Relaxed structures from a DFT study of these cases:
- interstitial N in RhSi (P213)
- off-center N on Si's site in RhSi (P213)
- off-center N on Rh's site in RhSi (P213)

They can include metastable forms and reference structures, such as a clean host or a free molecule. Learned potentials proposed many of the starting structures, and made any amorphous part.

A periodic cell (NRh108Si108), relaxed in r2SCAN:
217
Lattice="14.0495 0 0 0 14.0495 0 0 0 14.0495" pbc="T T T"
Rh 0.765 0.749 0.622
Rh 5.404 0.719 0.718
Rh 10.118 0.739 0.738
Si 1.655 3.139 0.709
Si 6.29 3.082 0.741
Si 10.973 3.116 0.722
Rh 0.759 5.438 0.689
Rh 5.404 5.398 0.713
Rh 10.071 5.416 0.706
Si 1.624 7.778 0.739
Si 6.286 7.766 0.74
Si 10.96 7.767 0.729
Rh 0.728 10.07 0.706
Rh 5.4 10.085 0.719
Rh 10.073 10.071 0.717
Si 1.616 12.445 0.735
Si 10.929 12.385 0.731
Si 6.283 12.45 0.741
Si 12.38 0.435 1.361
Rh 13.33 3.287 1.467
Si 3.082 0.746 1.589
Si 7.766 0.743 1.61
Rh 3.972 3.067 1.629
Rh 8.658 3.063 1.625
Si 3.087 5.417 1.602
Si 7.761 5.427 1.601
Si 12.412 5.496 1.572
Rh 3.973 7.74 1.63
Rh 8.644 7.742 1.625
Rh 13.34 7.741 1.622
Si 3.087 10.103 1.603
Si 7.759 10.105 1.607
Si 12.446 10.074 1.598
Rh 3.963 12.428 1.626
Rh 8.661 12.431 1.63
Rh 13.359 12.359 1.618
N 13.349 1.473 2.346
Rh 11.015 3.987 3.044
Si 5.435 1.599 3.076
Si 10.1 1.597 3.101
Rh 1.556 3.901 3.072
Rh 6.314 3.965 3.057
Si 0.739 6.28 3.076
Si 5.425 6.281 3.077
Si 10.102 6.289 3.082
Rh 1.632 8.645 3.064
Rh 6.307 8.647 3.062
Rh 10.986 8.639 3.054
Si 0.75 10.948 3.094
Si 10.099 10.948 3.09
Si 5.422 10.965 3.082
Rh 1.63 13.328 3.069
Rh 6.313 13.327 3.058
Rh 10.997 13.307 3.084
Si 0.822 1.575 3.184
Si 3.944 3.941 3.938
Si 8.626 3.94 3.943
Rh 3.048 6.277 3.945
Si 3.943 8.614 3.946
Si 8.623 8.621 3.945
Si 13.316 8.618 3.947
Si 3.957 13.298 3.944
Rh 3.089 1.611 3.979
Rh 7.745 1.627 3.966
Si 13.293 3.973 3.994
Rh 7.74 6.306 3.966
Rh 12.425 6.322 3.978
Rh 3.063 10.987 3.971
Rh 7.74 10.985 3.964
Rh 12.415 10.955 3.982
Si 13.293 13.223 3.997
Si 8.616 13.3 3.955
Rh 12.292 1.696 4.151
Rh 0.69 0.694 5.405
Rh 5.411 0.71 5.402
Rh 10.028 0.665 5.43
Si 1.595 3.074 5.445
Si 6.282 3.08 5.42
Rh 0.729 5.409 5.41
Rh 5.394 5.397 5.393
Rh 10.077 5.399 5.393
Si 1.608 7.76 5.423
Si 6.283 7.76 5.421
Si 10.967 7.764 5.428
Rh 0.72 10.075 5.405
Rh 5.397 10.078 5.399
Rh 10.075 10.07 5.405
Si 1.607 12.432 5.437
Si 6.286 12.439 5.428
Si 10.957 12.427 5.447
Si 10.931 3.107 5.464
Si 3.091 0.732 6.294
Si 7.751 0.739 6.3
Si 12.439 0.727 6.342
Rh 3.966 3.052 6.305
Rh 8.639 3.06 6.314
Si 3.085 5.42 6.284
Si 7.757 5.425 6.283
Si 12.451 5.424 6.293
Rh 3.964 7.735 6.298
Rh 8.647 7.735 6.31
Rh 13.337 7.74 6.316
Si 3.085 10.101 6.287
Si 7.757 10.097 6.287
Si 12.445 10.09 6.296
Rh 3.969 12.421 6.31
Rh 8.633 12.401 6.327
Rh 13.334 12.402 6.333
Rh 13.367 3.072 6.366
Rh 6.305 3.968 7.737
Rh 10.979 3.971 7.745
Rh 6.303 8.648 7.737
Rh 10.987 8.648 7.744
Rh 1.63 8.65 7.742
Rh 1.627 13.333 7.74
Rh 6.306 13.33 7.748
Si 0.747 1.601 7.776
Si 5.423 1.6 7.765
Si 10.09 1.591 7.772
Rh 1.644 3.977 7.753
Si 0.745 6.29 7.769
Si 5.421 6.284 7.761
Si 10.1 6.29 7.766
Si 0.744 10.96 7.771
Si 5.423 10.965 7.766
Si 10.1 10.959 7.771
Rh 10.987 13.319 7.755
Rh 3.065 1.618 8.649
Si 3.951 3.943 8.625
Si 8.617 3.946 8.631
Si 13.305 3.958 8.634
Rh 3.067 6.315 8.648
Rh 7.735 6.311 8.648
Rh 12.419 6.313 8.649
Si 3.949 8.627 8.624
Si 8.621 8.626 8.627
Si 13.31 8.63 8.626
Rh 3.062 10.993 8.649
Si 3.948 13.306 8.63
Si 8.619 13.304 8.635
Si 13.308 13.307 8.639
Rh 7.736 1.626 8.655
Rh 12.412 1.624 8.658
Rh 7.735 10.985 8.657
Rh 12.421 10.985 8.655
Rh 0.722 0.718 10.082
Rh 5.403 0.717 10.085
Rh 10.08 0.714 10.089
Si 1.613 3.089 10.092
Si 6.286 3.083 10.105
Si 10.958 3.083 10.101
Rh 0.717 5.412 10.075
Rh 5.405 5.4 10.082
Rh 10.073 5.405 10.077
Si 1.609 7.771 10.1
Si 6.285 7.767 10.105
Si 10.963 7.768 10.104
Rh 0.721 10.088 10.082
Rh 5.401 10.085 10.084
Rh 10.078 10.084 10.085
Si 1.608 12.444 10.104
Si 6.287 12.448 10.109
Si 10.964 12.445 10.114
Si 3.092 0.744 10.966
Si 7.764 0.74 10.971
Si 12.448 0.736 10.962
Rh 3.975 3.065 10.983
Rh 8.643 3.057 10.991
Rh 13.337 3.069 10.976
Si 3.092 5.433 10.958
Si 7.76 5.426 10.967
Si 12.44 5.44 10.954
Rh 3.973 7.745 10.987
Rh 8.645 7.744 10.99
Rh 13.337 7.755 10.982
Si 3.089 10.11 10.964
Si 7.762 10.108 10.972
Si 12.447 10.107 10.966
Rh 3.974 12.423 10.992
Rh 8.648 12.424 10.997
Rh 13.331 12.425 10.987
Si 0.769 1.623 12.405
Si 5.433 1.606 12.446
Si 10.1 1.605 12.44
Rh 1.639 3.99 12.396
Rh 6.315 3.962 12.427
Rh 10.982 3.977 12.403
Si 0.757 6.312 12.426
Si 5.426 6.287 12.443
Si 10.097 6.295 12.437
Rh 1.641 8.661 12.413
Rh 6.309 8.655 12.425
Rh 10.985 8.662 12.415
Si 0.75 10.968 12.442
Si 5.428 10.972 12.449
Si 10.098 10.965 12.444
Rh 1.64 13.324 12.413
Rh 6.316 13.339 12.426
Rh 10.984 13.331 12.434
Si 13.305 4.021 13.225
Rh 3.077 1.646 13.314
Rh 7.757 1.62 13.346
Rh 12.43 1.643 13.305
Si 8.628 3.946 13.308
Si 3.958 3.956 13.298
Rh 3.067 6.319 13.326
Rh 7.736 6.313 13.329
Rh 12.421 6.343 13.301
Si 3.951 8.63 13.309
Si 8.62 8.627 13.306
Si 13.316 8.638 13.297
Rh 3.066 10.995 13.335
Rh 7.74 10.999 13.345
Rh 12.425 10.99 13.331
Si 3.957 13.314 13.305
Si 8.631 13.314 13.317
Si 13.336 13.294 13.276

A periodic cell (NRh108Si107), relaxed in r2SCAN:
216
Lattice="14.0495 0 0 0 14.0495 0 0 0 14.0495" pbc="T T T"
Rh 0.657 0.677 0.625
Rh 5.369 0.71 0.723
Rh 10.071 0.711 0.715
Si 6.275 3.085 0.739
Si 10.963 3.088 0.733
Rh 0.711 5.405 0.703
Rh 5.398 5.407 0.713
Rh 10.069 5.409 0.699
Si 1.599 7.764 0.738
Si 6.281 7.767 0.738
Si 10.963 7.758 0.732
Rh 0.719 10.077 0.704
Rh 5.393 10.084 0.716
Rh 10.08 10.076 0.71
Si 10.964 12.449 0.73
Si 1.6 12.46 0.743
Si 6.269 12.453 0.742
Si 1.55 3.022 0.817
Si 7.753 0.741 1.599
Si 3.021 0.816 1.641
Si 12.47 0.789 1.614
Rh 3.98 3.068 1.629
Rh 8.645 3.06 1.615
Rh 13.31 3.076 1.583
Si 3.079 5.428 1.596
Si 7.761 5.429 1.596
Si 12.453 5.424 1.592
Rh 3.966 7.741 1.627
Rh 8.644 7.741 1.622
Rh 13.333 7.739 1.624
Si 3.076 10.106 1.598
Si 7.757 10.104 1.595
Si 12.445 10.08 1.581
Rh 3.95 12.415 1.642
Rh 8.644 12.417 1.622
Rh 13.332 12.374 1.641
Rh 1.653 4.029 3.029
Rh 10.982 4.01 3.021
Rh 10.969 13.337 3.036
Rh 1.654 13.424 3.013
Si 5.42 1.603 3.087
Si 10.086 1.616 3.071
Rh 6.317 3.979 3.055
Si 0.743 6.282 3.082
Si 5.421 6.29 3.083
Si 10.101 6.289 3.083
Rh 10.981 8.633 3.051
Rh 1.63 8.657 3.053
Rh 6.305 8.657 3.054
Si 10.086 10.948 3.072
Si 0.749 10.981 3.082
Si 5.415 10.972 3.083
Rh 6.305 13.336 3.055
N 0.058 0.517 3.697
Si 3.944 3.945 3.944
Si 13.37 3.907 3.884
Si 8.632 3.953 3.931
Si 3.941 8.633 3.943
Si 8.623 8.625 3.941
Si 13.318 8.605 3.938
Si 3.943 13.335 3.935
Si 8.608 13.306 3.942
Rh 3.143 1.636 4
Rh 7.738 1.639 3.965
Rh 12.334 1.727 3.971
Rh 3.061 6.329 3.985
Rh 7.739 6.319 3.97
Rh 12.434 6.301 3.971
Rh 12.399 10.934 3.963
Rh 3.037 11.019 3.978
Rh 7.733 10.988 3.965
Si 13.127 13.184 3.97
Si 1.599 3.059 5.349
Rh 5.434 0.709 5.426
Rh 10.05 0.691 5.398
Si 6.297 3.094 5.424
Si 10.97 3.092 5.417
Rh 0.716 5.396 5.4
Rh 5.404 5.405 5.396
Rh 10.084 5.399 5.397
Si 1.602 7.765 5.425
Si 6.283 7.767 5.423
Si 10.971 7.76 5.419
Rh 0.716 10.077 5.403
Rh 5.391 10.083 5.395
Rh 10.077 10.078 5.398
Si 6.289 12.446 5.426
Si 10.936 12.443 5.426
Rh 0.841 0.695 5.542
Si 1.626 12.424 5.469
Si 7.768 0.745 6.295
Si 3.144 0.76 6.311
Si 12.419 0.759 6.293
Rh 13.355 3.029 6.312
Rh 4.003 3.068 6.324
Rh 8.666 3.062 6.307
Si 3.086 5.415 6.28
Si 7.768 5.428 6.284
Si 12.461 5.413 6.271
Rh 3.97 7.743 6.317
Rh 8.656 7.739 6.312
Rh 13.337 7.737 6.309
Si 3.085 10.106 6.291
Si 7.762 10.102 6.284
Si 12.453 10.094 6.29
Rh 3.985 12.425 6.323
Rh 8.636 12.409 6.319
Rh 13.321 12.465 6.28
Rh 1.637 3.967 7.725
Rh 6.327 3.979 7.744
Rh 11.01 3.97 7.729
Rh 1.629 8.651 7.741
Rh 6.313 8.654 7.736
Rh 10.997 8.653 7.739
Rh 10.983 13.328 7.744
Si 0.76 1.627 7.798
Si 5.437 1.609 7.78
Si 10.106 1.6 7.761
Si 0.742 6.277 7.76
Si 5.424 6.286 7.765
Si 10.111 6.284 7.763
Si 0.742 10.966 7.758
Si 5.427 10.966 7.771
Si 10.104 10.965 7.765
Rh 1.646 13.315 7.765
Rh 6.315 13.33 7.758
Si 3.944 3.949 8.627
Si 8.633 3.944 8.626
Si 13.321 3.941 8.619
Rh 12.425 6.308 8.648
Si 3.943 8.625 8.628
Si 8.629 8.627 8.626
Si 13.313 8.621 8.625
Rh 12.433 11.002 8.629
Si 3.958 13.305 8.644
Si 8.624 13.308 8.632
Si 13.311 13.318 8.628
Rh 3.074 1.626 8.67
Rh 7.746 1.631 8.654
Rh 12.413 1.628 8.66
Rh 3.055 6.311 8.654
Rh 7.741 6.317 8.654
Rh 3.058 10.997 8.66
Rh 7.741 10.987 8.66
Rh 0.712 0.718 10.082
Rh 5.404 0.719 10.092
Rh 10.077 0.711 10.081
Si 1.608 3.088 10.108
Si 6.288 3.087 10.111
Si 10.969 3.082 10.107
Rh 0.719 5.395 10.079
Rh 5.398 5.399 10.079
Rh 10.08 5.396 10.07
Si 1.602 7.762 10.105
Si 6.285 7.765 10.107
Si 10.972 7.763 10.102
Rh 0.71 10.079 10.077
Rh 5.398 10.077 10.08
Rh 10.089 10.084 10.078
Si 1.599 12.439 10.116
Si 6.287 12.448 10.114
Si 10.968 12.447 10.107
Si 3.087 0.744 10.981
Si 7.763 0.742 10.974
Si 12.446 0.743 10.971
Rh 3.971 3.062 10.998
Rh 8.653 3.055 10.995
Rh 13.338 3.06 10.99
Si 3.08 5.42 10.971
Si 7.765 5.424 10.966
Si 12.451 5.422 10.963
Rh 3.97 7.738 10.994
Rh 8.655 7.741 10.99
Rh 13.336 7.738 10.99
Si 3.084 10.106 10.97
Si 7.767 10.104 10.97
Si 12.448 10.105 10.961
Rh 3.982 12.418 11
Rh 8.651 12.421 10.996
Rh 13.328 12.421 10.989
Si 0.744 1.606 12.444
Si 10.098 1.6 12.447
Rh 1.629 3.961 12.432
Rh 6.307 3.973 12.424
Rh 10.991 3.977 12.412
Si 0.744 6.281 12.445
Si 5.421 6.285 12.446
Si 10.106 6.286 12.442
Rh 10.991 8.65 12.416
Rh 1.628 8.653 12.415
Rh 6.308 8.655 12.421
Si 0.741 10.968 12.444
Si 10.102 10.966 12.445
Rh 1.643 13.322 12.403
Rh 6.309 13.339 12.428
Rh 10.988 13.333 12.422
Si 5.412 1.605 12.461
Si 5.422 10.969 12.452
Rh 3.049 1.637 13.348
Rh 7.729 1.629 13.34
Rh 12.398 1.64 13.319
Si 3.933 3.944 13.32
Si 8.623 3.947 13.304
Si 13.312 3.943 13.308
Rh 3.053 6.314 13.332
Rh 7.734 6.316 13.326
Rh 12.424 6.313 13.328
Si 3.941 8.628 13.309
Si 8.624 8.627 13.306
Si 13.311 8.625 13.303
Rh 3.056 10.992 13.335
Rh 7.735 10.993 13.337
Rh 12.418 10.986 13.324
Si 3.934 13.314 13.323
Si 8.619 13.31 13.312
Si 13.296 13.298 13.302

A periodic cell (NRh107Si108), relaxed in r2SCAN:
216
Lattice="14.0495 0 0 0 14.0495 0 0 0 14.0495" pbc="T T T"
Si 1.38 3.133 0.512
Rh 10.081 0.725 0.716
Rh 5.296 0.804 0.745
Si 10.96 3.084 0.74
Rh 5.365 5.277 0.672
Rh 0.669 5.438 0.736
Rh 10.069 5.4 0.716
Si 1.606 7.76 0.749
Si 6.286 7.758 0.737
Si 10.963 7.776 0.744
Rh 5.414 10.047 0.699
Rh 0.73 10.089 0.722
Rh 10.08 10.086 0.719
Si 6.266 12.456 0.74
Si 10.975 12.456 0.745
Rh 0.816 0.797 0.765
Si 6.259 3.031 0.796
Si 1.674 12.5 0.781
N 2.823 3.371 1.49
Si 3.117 5.219 1.527
Si 7.757 0.745 1.606
Si 12.47 0.744 1.597
Si 3.201 1.593 1.63
Rh 8.644 3.055 1.645
Rh 13.322 3.077 1.639
Si 7.746 5.404 1.598
Si 12.422 5.445 1.611
Rh 3.988 7.706 1.606
Rh 8.65 7.736 1.628
Rh 13.319 7.759 1.633
Si 3.093 10.087 1.597
Si 7.762 10.106 1.6
Si 12.459 10.124 1.605
Rh 8.654 12.424 1.632
Rh 13.37 12.463 1.611
Rh 4.016 12.339 1.656
Rh 6.23 3.936 3.041
Si 5.399 6.234 3.05
Rh 6.306 13.375 3.021
Si 0.737 1.583 3.105
Si 5.361 1.642 3.082
Si 10.103 1.599 3.086
Rh 10.985 3.971 3.06
Si 0.756 6.3 3.09
Si 10.098 6.289 3.082
Rh 1.641 8.631 3.054
Rh 6.31 8.63 3.055
Rh 10.988 8.659 3.061
Si 5.43 10.944 3.081
Si 0.758 10.977 3.072
Si 10.108 10.977 3.079
Rh 1.64 13.324 3.079
Rh 11.001 13.342 3.05
Rh 1.646 3.942 3.161
Si 8.615 3.945 3.945
Rh 3.095 6.248 3.939
Si 3.947 8.603 3.924
Si 8.62 8.624 3.94
Si 13.309 8.633 3.94
Si 3.936 13.318 3.899
Si 8.614 13.318 3.939
Si 13.324 13.312 3.939
Rh 7.721 1.648 3.978
Rh 12.419 1.627 3.975
Rh 3.046 1.662 4.032
Si 13.287 3.938 3.962
Rh 7.72 6.282 3.953
Rh 12.414 6.317 3.969
Rh 3.058 10.977 3.974
Rh 7.727 10.997 3.961
Rh 12.433 11.003 3.953
Si 4.001 3.905 4.075
Rh 0.717 0.701 5.411
Rh 5.39 0.7 5.401
Rh 10.078 0.71 5.393
Si 10.959 3.081 5.423
Rh 0.711 5.395 5.374
Rh 5.429 5.404 5.443
Rh 10.076 5.401 5.396
Si 1.613 7.757 5.404
Si 6.289 7.76 5.418
Si 10.966 7.771 5.418
Rh 0.714 10.076 5.387
Rh 5.401 10.069 5.394
Rh 10.082 10.088 5.391
Si 1.611 12.441 5.418
Si 10.97 12.446 5.418
Si 6.28 12.452 5.406
Si 1.586 3.058 5.477
Si 6.292 3.066 5.457
Si 3.093 0.701 6.33
Si 7.76 0.731 6.282
Si 12.44 0.734 6.288
Rh 8.658 3.05 6.317
Rh 13.32 3.057 6.319
Si 3.084 5.422 6.283
Si 7.777 5.42 6.291
Si 12.44 5.43 6.283
Rh 3.961 7.732 6.289
Rh 8.649 7.741 6.296
Rh 13.341 7.732 6.304
Si 3.086 10.1 6.28
Si 7.763 10.108 6.28
Si 12.449 10.107 6.278
Rh 3.977 12.411 6.307
Rh 8.647 12.422 6.302
Rh 13.333 12.418 6.307
Rh 3.987 3.037 6.369
Rh 1.617 3.974 7.736
Rh 10.991 3.973 7.739
Rh 6.309 8.647 7.737
Rh 1.63 8.653 7.731
Rh 10.991 8.655 7.734
Rh 1.62 13.308 7.748
Rh 6.314 13.321 7.745
Rh 10.993 13.327 7.741
Si 0.728 1.585 7.764
Si 5.437 1.58 7.774
Si 10.107 1.593 7.765
Rh 6.329 3.968 7.756
Si 0.737 6.295 7.761
Si 5.431 6.294 7.772
Si 10.105 6.291 7.761
Si 0.739 10.959 7.763
Si 5.427 10.963 7.763
Si 10.107 10.969 7.763
Rh 3.043 1.6 8.646
Si 8.635 3.937 8.632
Si 13.298 3.946 8.629
Si 3.939 3.96 8.62
Rh 3.056 6.319 8.642
Rh 12.417 6.32 8.649
Si 3.947 8.628 8.619
Si 8.631 8.63 8.622
Si 13.312 8.63 8.621
Si 3.95 13.289 8.63
Si 8.631 13.301 8.627
Si 13.306 13.299 8.628
Rh 7.748 1.613 8.652
Rh 12.414 1.624 8.653
Rh 7.752 6.318 8.651
Rh 3.061 10.987 8.655
Rh 7.745 10.989 8.652
Rh 12.426 10.991 8.655
Rh 0.705 0.702 10.07
Rh 5.412 0.702 10.082
Rh 10.087 0.706 10.086
Si 1.578 3.077 10.068
Si 6.297 3.073 10.088
Si 10.966 3.08 10.104
Rh 0.7 5.409 10.072
Rh 5.403 5.413 10.071
Rh 10.081 5.398 10.08
Si 1.599 7.77 10.104
Si 6.287 7.768 10.106
Si 10.967 7.773 10.106
Rh 0.718 10.076 10.087
Rh 5.397 10.078 10.081
Rh 10.082 10.087 10.086
Si 1.606 12.435 10.117
Si 6.289 12.441 10.122
Si 10.973 12.444 10.116
Si 3.09 0.707 10.92
Rh 3.968 3.062 10.908
Si 3.077 5.438 10.941
Si 7.769 0.733 10.977
Si 12.447 0.733 10.971
Rh 8.659 3.042 10.992
Rh 13.325 3.057 10.996
Si 7.771 5.43 10.961
Si 12.435 5.432 10.963
Rh 3.963 7.733 11.003
Rh 8.657 7.737 11
Rh 13.33 7.748 10.994
Si 3.082 10.103 10.976
Si 7.766 10.111 10.971
Si 12.451 10.114 10.976
Rh 3.972 12.419 11.01
Rh 8.647 12.427 11.002
Rh 13.351 12.419 11.011
Si 0.741 1.583 12.421
Si 5.435 1.613 12.434
Rh 1.604 3.985 12.37
Rh 6.341 3.968 12.374
Rh 10.972 3.965 12.425
Si 0.726 6.303 12.449
Si 5.431 6.292 12.442
Si 10.096 6.289 12.447
Rh 1.628 8.638 12.434
Rh 6.318 8.654 12.411
Rh 10.994 8.665 12.423
Rh 10.999 13.338 12.431
Rh 1.636 13.356 12.435
Si 10.112 1.601 12.455
Si 0.75 10.968 12.463
Si 5.423 10.968 12.457
Si 10.111 10.977 12.456
Rh 6.306 13.349 12.461
Si 3.981 3.96 13.121
Rh 3.112 1.651 13.207
Rh 12.439 1.62 13.34
Si 8.617 3.937 13.323
Si 13.254 3.986 13.295
Rh 7.716 6.314 13.35
Rh 12.399 6.327 13.326
Si 3.942 8.61 13.313
Si 8.629 8.631 13.31
Si 13.31 8.639 13.32
Rh 3.056 10.987 13.337
Rh 7.742 10.997 13.338
Si 8.627 13.31 13.324
Si 13.341 13.331 13.327
Rh 7.732 1.628 13.352
Rh 3.052 6.268 13.353
Rh 12.43 11.006 13.351
Si 3.936 13.317 13.363

A periodic cell (NRh107Si108), relaxed in r2SCAN:
216
Lattice="14.0495 0 0 0 14.0495 0 0 0 14.0495" pbc="T T T"
Rh 5.428 5.364 0.622
Rh 10.091 0.719 0.715
Rh 5.367 0.76 0.736
Si 10.981 3.084 0.745
Rh 0.679 5.438 0.708
Rh 10.082 5.397 0.714
Si 1.584 7.793 0.721
Si 6.302 7.772 0.727
Si 10.968 7.769 0.742
Rh 0.718 10.097 0.721
Rh 5.404 10.082 0.705
Rh 10.083 10.082 0.714
Si 6.295 12.447 0.737
Si 1.625 12.474 0.75
Si 10.976 12.454 0.744
Rh 0.801 0.775 0.769
Si 6.263 3.037 0.757
Si 1.688 3.17 0.77
Si 3.01 5.568 1.511
Si 7.779 0.744 1.609
Si 12.472 0.755 1.607
Rh 8.663 3.053 1.633
Rh 13.338 3.069 1.622
Si 7.755 5.414 1.571
Si 12.433 5.427 1.609
Rh 8.655 7.734 1.625
Rh 13.333 7.743 1.639
Rh 3.985 7.75 1.602
Si 3.084 10.11 1.601
Si 7.768 10.105 1.6
Si 12.453 10.118 1.607
Rh 3.99 12.414 1.634
Rh 8.659 12.422 1.63
Rh 13.356 12.455 1.618
Si 3.147 0.728 1.665
N 3.082 3.823 1.767
Si 5.355 1.624 3.042
Rh 6.25 3.945 2.979
Si 5.396 6.236 3.041
Rh 6.31 8.637 3.046
Rh 6.314 13.348 3.035
Si 0.725 1.59 3.108
Si 10.101 1.598 3.086
Rh 10.99 3.969 3.066
Si 0.732 6.305 3.111
Si 10.095 6.284 3.082
Rh 1.636 8.645 3.057
Rh 10.991 8.655 3.056
Si 0.744 10.962 3.082
Si 5.43 10.955 3.081
Si 10.107 10.97 3.082
Rh 1.628 13.308 3.083
Rh 11 13.337 3.053
Rh 1.478 3.949 3.232
Si 3.903 3.778 3.402
Si 8.621 3.939 3.942
Rh 3.086 6.239 3.914
Rh 7.706 6.274 3.946
Si 3.947 8.601 3.936
Si 8.617 8.616 3.937
Si 8.616 13.316 3.941
Rh 3.037 1.627 3.984
Rh 12.412 1.615 3.983
Rh 7.706 1.652 3.968
Si 13.247 3.929 4.005
Rh 12.403 6.317 3.985
Si 13.305 8.629 3.951
Rh 3.065 10.981 3.968
Rh 7.734 10.99 3.961
Rh 12.427 10.995 3.961
Si 3.951 13.288 3.954
Si 13.311 13.308 3.952
Rh 0.718 0.694 5.419
Rh 5.383 0.695 5.39
Rh 10.068 0.708 5.393
Si 6.245 3.076 5.417
Si 10.954 3.076 5.433
Rh 0.701 5.429 5.431
Rh 5.389 5.36 5.386
Rh 10.067 5.397 5.399
Si 1.609 7.749 5.414
Si 6.272 7.735 5.405
Si 10.957 7.766 5.423
Rh 0.716 10.075 5.395
Rh 5.398 10.067 5.391
Rh 10.078 10.08 5.394
Si 1.607 12.433 5.439
Si 6.285 12.446 5.415
Si 10.965 12.445 5.421
Si 1.602 3.054 5.485
Si 3.086 0.727 6.317
Si 7.749 0.74 6.275
Si 12.439 0.732 6.296
Rh 8.644 3.047 6.31
Rh 13.319 3.044 6.339
Si 3.101 5.372 6.251
Si 7.744 5.407 6.266
Si 12.436 5.427 6.296
Rh 3.961 7.712 6.281
Rh 8.636 7.73 6.29
Rh 13.326 7.745 6.316
Si 3.085 10.092 6.281
Si 7.76 10.1 6.277
Si 12.445 10.105 6.284
Rh 3.973 12.407 6.318
Rh 8.645 12.42 6.305
Rh 13.328 12.416 6.314
Rh 3.989 3.009 6.376
Rh 1.619 3.966 7.747
Rh 6.317 3.968 7.742
Rh 10.989 3.97 7.742
Si 5.416 6.268 7.742
Rh 1.633 8.649 7.732
Rh 6.302 8.639 7.723
Rh 10.984 8.65 7.737
Rh 6.311 13.329 7.742
Rh 10.991 13.33 7.741
Si 0.731 1.589 7.781
Si 5.423 1.585 7.774
Si 10.102 1.596 7.766
Si 0.742 6.29 7.771
Si 10.1 6.286 7.759
Si 0.741 10.961 7.765
Si 5.426 10.959 7.759
Si 10.106 10.968 7.761
Rh 1.622 13.319 7.752
Si 3.938 3.942 8.618
Si 8.629 3.937 8.624
Si 13.305 3.945 8.642
Rh 3.055 6.304 8.642
Rh 7.739 6.309 8.638
Si 3.947 8.621 8.61
Si 8.625 8.626 8.613
Si 13.31 8.63 8.624
Rh 7.742 10.988 8.643
Si 3.946 13.303 8.632
Si 8.627 13.305 8.626
Si 13.308 13.307 8.635
Rh 3.04 1.604 8.674
Rh 7.741 1.617 8.652
Rh 12.412 1.625 8.668
Rh 12.419 6.316 8.657
Rh 3.06 10.989 8.653
Rh 12.424 10.994 8.656
Rh 0.708 0.713 10.094
Rh 5.404 0.709 10.089
Rh 10.087 0.705 10.086
Si 1.596 3.083 10.11
Si 6.293 3.074 10.091
Si 10.974 3.083 10.111
Rh 0.718 5.4 10.093
Rh 5.399 5.401 10.072
Rh 10.084 5.399 10.078
Si 1.606 7.77 10.1
Si 6.29 7.768 10.089
Si 10.969 7.771 10.103
Rh 0.718 10.082 10.082
Rh 5.405 10.085 10.074
Rh 10.085 10.091 10.081
Si 1.605 12.447 10.115
Si 6.29 12.447 10.109
Si 10.975 12.448 10.115
Si 3.084 5.43 10.948
Si 7.776 5.43 10.949
Si 3.087 0.735 10.966
Si 7.771 0.741 10.972
Si 12.456 0.743 10.981
Rh 3.968 3.048 10.963
Rh 8.668 3.046 10.985
Rh 13.346 3.064 11.012
Si 12.445 5.428 10.971
Rh 8.656 7.749 10.979
Rh 13.337 7.747 10.991
Rh 3.975 7.752 10.978
Si 3.086 10.11 10.964
Si 7.769 10.112 10.959
Si 12.453 10.116 10.972
Rh 3.971 12.424 11
Rh 8.647 12.426 10.998
Rh 13.354 12.423 11.014
Rh 1.651 3.977 12.446
Rh 6.355 3.964 12.38
Rh 10.999 3.964 12.428
Si 0.733 6.294 12.44
Si 5.457 6.305 12.413
Si 10.112 6.286 12.435
Rh 1.625 8.66 12.42
Rh 6.323 8.664 12.411
Rh 10.998 8.664 12.414
Si 5.43 10.975 12.444
Si 10.115 10.977 12.448
Rh 6.313 13.348 12.441
Rh 11.004 13.339 12.427
Rh 1.648 13.371 12.439
Si 0.766 1.618 12.468
Si 5.427 1.619 12.462
Si 10.122 1.603 12.451
Si 0.746 10.975 12.454
Si 4.007 3.965 13.188
Rh 7.751 1.623 13.342
Rh 12.449 1.617 13.346
Si 8.638 3.936 13.313
Si 13.306 3.951 13.325
Rh 3.068 6.331 13.302
Rh 7.762 6.327 13.309
Rh 12.407 6.332 13.33
Si 3.953 8.644 13.285
Si 8.642 8.635 13.298
Si 13.309 8.638 13.312
Rh 3.059 11.004 13.335
Rh 7.747 10.996 13.333
Rh 12.428 11.006 13.348
Si 3.953 13.324 13.318
Si 8.635 13.311 13.316
Si 13.338 13.335 13.327
Rh 3.097 1.686 13.375
